Relaxed surfaces of ZrCa2O4 (Pbam)

Miller indices refer to the conventional cell with roughly a = 5.7 Å, b = 9.9 Å, c = 3.3 Å. A slab's termination, or an adsorbate's site, needn't be the most stable one. Unless it was free, the lattice is the bulk crystal's, which may come from another functional.

A (111) slab (12 Ca, 24 O and 6 Zr atoms), relaxed in RPBE:
42
Lattice="6.6916 0 0 1.6553 10.5015 0 0 0 22.4036" pbc="T T F"
O 1.683 2.914 7.553
O 4.585 4.364 7.803
Ca 2.859 8.189 7.907
Ca 6.144 2.734 8.037
O 2.004 10.246 7.98
O 7.316 7.791 8.221
Zr 2.709 4.301 8.524
O 4.397 1.142 8.554
Ca 5.592 6.246 8.715
Zr 6.855 9.778 8.675
Ca 2.091 0.965 8.85
O 4.776 9.017 9.032
O 3.155 6.306 9.182
O 7.312 4.823 9.451
O 6.815 1.965 10.216
O 2.901 3.428 10.354
Ca 1.281 7.007 10.521
O 7.037 9.597 10.683
Ca 4.528 1.827 10.877
O 5.699 6.937 11.082
Zr 0.863 3.663 11.202
Zr 5.036 8.914 11.202
O 2.718 0.39 11.321
Ca 3.889 5.499 11.527
O 3.036 8.231 11.721
Ca 0.445 0.319 11.883
O 5.516 3.898 12.05
O 1.603 5.361 12.188
O 1.105 2.503 12.953
O 5.262 1.02 13.221
O 5.296 8.81 13.372
Ca 6.327 6.361 13.553
Ca 2.825 1.08 13.688
Zr 3.217 8.05 13.728
O 4.021 6.184 13.849
Zr 5.709 3.025 13.879
O 2.756 10.036 14.183
Ca 2.274 4.592 14.366
O 1.377 7.581 14.424
Ca 7.214 9.639 14.497
O 3.832 2.962 14.601
O 6.734 4.412 14.851

A (111) slab with H added as an adsorbate (12 Ca, 1 H, 24 O and 6 Zr atoms), relaxed in RPBE with the first 23 atoms held:
43
Lattice="6.6916 0 0 1.6553 10.5015 0 0 0 22.4036" pbc="T T F"
O 1.683 2.914 6.303
O 4.585 4.364 6.553
Ca 2.859 8.189 6.657
O 2.004 10.246 6.73
Ca 6.144 2.734 6.787
O 7.316 7.791 6.971
O 4.397 1.142 7.304
Zr 2.709 4.301 7.274
Zr 6.855 9.778 7.425
Ca 5.592 6.246 7.465
Ca 2.091 0.965 7.6
O 4.776 9.017 7.782
O 3.155 6.306 7.932
O 7.312 4.823 8.201
O 6.815 1.965 8.966
O 2.901 3.428 9.104
Ca 1.281 7.007 9.271
O 7.037 9.597 9.433
Ca 4.528 1.827 9.627
O 5.699 6.937 9.832
Zr 0.863 3.663 9.952
Zr 5.036 8.914 9.952
O 2.718 0.39 10.071
Ca 3.885 5.513 10.266
O 3.05 8.208 10.492
Ca 0.445 0.247 10.603
O 5.523 3.886 10.824
O 1.58 5.363 10.968
O 1.066 2.564 11.786
O 5.208 1.056 11.93
O 5.35 8.779 12.101
Ca 6.327 6.489 12.2
Ca 2.781 1.099 12.528
Zr 3.242 8.077 12.515
Zr 5.677 2.908 12.585
O 4.067 6.186 12.582
O 2.702 10.049 12.823
Ca 2.351 4.726 13.125
O 1.426 7.529 13.211
O 3.845 3.052 13.313
Ca 7.202 9.621 13.349
O 6.743 4.455 13.791
H 6.343 4.711 14.637

A (111) slab with H added as an adsorbate (12 Ca, 1 H, 24 O and 6 Zr atoms), relaxed in RPBE with the first 23 atoms held:
43
Lattice="6.6916 0 0 1.6553 10.5015 0 0 0 22.4036" pbc="T T F"
O 1.683 2.914 6.303
O 4.585 4.364 6.553
Ca 2.859 8.189 6.657
O 2.004 10.246 6.73
Ca 6.144 2.734 6.787
O 7.316 7.791 6.971
O 4.397 1.142 7.304
Zr 2.709 4.301 7.274
Zr 6.855 9.778 7.425
Ca 5.592 6.246 7.465
Ca 2.091 0.965 7.6
O 4.776 9.017 7.782
O 3.155 6.306 7.932
O 7.312 4.823 8.201
O 6.815 1.965 8.966
O 2.901 3.428 9.104
Ca 1.281 7.007 9.271
O 7.037 9.597 9.433
Ca 4.528 1.827 9.627
O 5.699 6.937 9.832
Zr 0.863 3.663 9.952
Zr 5.036 8.914 9.952
O 2.718 0.39 10.071
Ca 3.883 5.49 10.243
Ca 0.421 0.306 10.632
O 3.081 8.171 10.567
O 5.508 3.902 10.749
O 1.621 5.381 10.954
O 1.084 2.587 11.774
O 5.227 1.057 11.969
O 5.367 8.755 12.109
Ca 6.449 6.512 12.187
Ca 2.843 1.133 12.486
Zr 5.656 3.059 12.601
Zr 3.252 8.204 12.594
O 4.071 6.119 12.819
O 2.73 10.093 12.848
Ca 2.076 4.538 13.114
O 1.451 7.612 13.214
O 3.775 3.089 13.26
Ca 7.157 9.674 13.342
O 6.546 4.581 13.542
H 4.554 5.602 13.495
